Relaxed crystal structures

Cu(CO)(HSO4) (P21/c), relaxed in r2SCAN+rVV10:
{"group": "P2_1/c", "cell": {"a": 8.06, "b": 4.781, "c": 11.845, "beta": 96.59}, "sites": [["Cu", "4e", 0.2489, 0.2447, 0.4588], ["H", "4e", 0.3898, 0.6425, 0.2937], ["C", "4e", 0.084, 0.0642, 0.3803], ["S", "4e", 0.3794, 0.747, 0.1184], ["O", "4e", 0.0175, 0.0722, 0.6659], ["O", "4e", 0.2482, 0.608, 0.5464], ["O", "4e", 0.3278, 0.7216, 0.7403], ["O", "4e", 0.3889, 0.0507, 0.5929], ["O", "4e", 0.4553, 0.1186, 0.88]]}

PbCuAsO4 (P-1), relaxed in r2SCAN+rVV10:
{"group": "P-1", "cell": {"a": 4.837, "b": 5.786, "c": 7.799, "alpha": 79.34, "beta": 73.81, "gamma": 84.36}, "sites": [["Pb", "2i", 0.0738, 0.2883, 0.3115], ["Cu", "2i", 0.3663, 0.81, 0.9956], ["As", "2i", 0.4174, 0.2067, 0.6867], ["O", "2i", 0.2245, 0.3786, 0.559], ["O", "2i", 0.2168, 0.9769, 0.8148], ["O", "2i", 0.2716, 0.9069, 0.4371], ["O", "2i", 0.4842, 0.3744, 0.8286]]}

Ba2CuScO4 (P4/mmm), relaxed in r2SCAN+rVV10:
{"group": "P4/mmm", "cell": {"a": 4.115, "c": 7.929}, "sites": [["Ba", "2g", 0, 0, 0.2667], ["Cu", "1c", 0.5, 0.5, 0], ["Sc", "1d", 0.5, 0.5, 0.5], ["O", "2e", 0, 0.5, 0.5], ["O", "2h", 0.5, 0.5, 0.2246]]}

RbCuO (I4/mmm), relaxed in r2SCAN+rVV10:
{"group": "I4/mmm", "cell": {"a": 9.395, "c": 5.773}, "sites": [["Rb", "8i", 0.3035, 0, 0], ["Cu", "8h", 0.3636, 0.3636, 0], ["O", "8j", 0.2268, 0.5, 0]]}

Li3CuO3 (P42/mnm), relaxed in r2SCAN+rVV10:
{"group": "P4_2/mnm", "cell": {"a": 8.624, "c": 3.554}, "sites": [["Li", "4f", 0.1665, 0.1665, 0], ["Li", "8i", 0.1397, 0.6032, 0], ["Cu", "4f", 0.3865, 0.3865, 0], ["O", "4g", 0.3982, 0.6018, 0], ["O", "8i", 0.1768, 0.3875, 0]]}

KNa2CuO2 (I4mm), relaxed in r2SCAN+rVV10:
{"group": "I4mm", "cell": {"a": 4.336, "c": 10.533}, "sites": [["K", "2a", 0, 0, 0], ["Na", "4b", 0, 0.5, 0.204], ["Cu", "2a", 0, 0, 0.4298], ["O", "2a", 0, 0, 0.261], ["O", "2a", 0, 0, 0.5996]]}

BaPr2CuO5 (P4/mbm), relaxed in r2SCAN+rVV10:
{"group": "P4/mbm", "cell": {"a": 6.752, "c": 5.826}, "sites": [["Ba", "2a", 0, 0, 0], ["Pr", "4h", 0.1719, 0.6719, 0.5], ["Cu", "2d", 0, 0.5, 0], ["O", "2b", 0, 0, 0.5], ["O", "8k", 0.3612, 0.8612, 0.2391]]}

KCuO (I4/mmm), relaxed in r2SCAN+rVV10:
{"group": "I4/mmm", "cell": {"a": 9.182, "c": 5.444}, "sites": [["K", "8i", 0.3097, 0, 0], ["Cu", "8h", 0.3601, 0.3601, 0], ["O", "8j", 0.2203, 0.5, 0]]}

YCuO2 (R-3m), relaxed in r2SCAN+rVV10:
{"group": "R-3m", "cell": {"a": 3.52, "c": 16.972}, "sites": [["Y", "3a", 0, 0, 0], ["Cu", "3b", 0, 0, 0.5], ["O", "6c", 0, 0, 0.3937]]}

CsCuO (Cmcm), relaxed in r2SCAN+rVV10:
{"group": "Cmcm", "cell": {"a": 5.958, "b": 10.303, "c": 4.925}, "sites": [["Cs", "4c", 0, 0.317, 0.25], ["Cu", "4a", 0, 0, 0], ["O", "4c", 0, 0.8709, 0.25]]}

CsCuO (I4/mmm), relaxed in r2SCAN+rVV10:
{"group": "I4/mmm", "cell": {"a": 9.642, "c": 6.131}, "sites": [["Cs", "8i", 0.2977, 0, 0], ["Cu", "8h", 0.3673, 0.3673, 0], ["O", "8j", 0.2338, 0.5, 0]]}

SrCu2O2 (I41/amd), relaxed in r2SCAN+rVV10:
{"group": "I4_1/amd", "origin": 2, "cell": {"a": 5.411, "c": 9.798}, "sites": [["Sr", "4a", 0, 0.75, 0.125], ["Cu", "8d", 0, 0, 0.5], ["O", "8e", 0, 0.25, 0.1241]]}

CsCu3O2 (P-3m1), relaxed in r2SCAN+rVV10:
{"group": "P-3m1", "cell": {"a": 5.065, "c": 5.44}, "sites": [["Cs", "1a", 0, 0, 0], ["Cu", "3f", 0.5, 0, 0.5], ["O", "2d", "1/3", "2/3", 0.2967]]}

CuAlO2 (R-3m), relaxed in r2SCAN+rVV10:
{"group": "R-3m", "cell": {"a": 2.836, "c": 16.921}, "sites": [["Cu", "3a", 0, 0, 0], ["Al", "3b", 0, 0, 0.5], ["O", "6c", 0, 0, 0.1097]]}
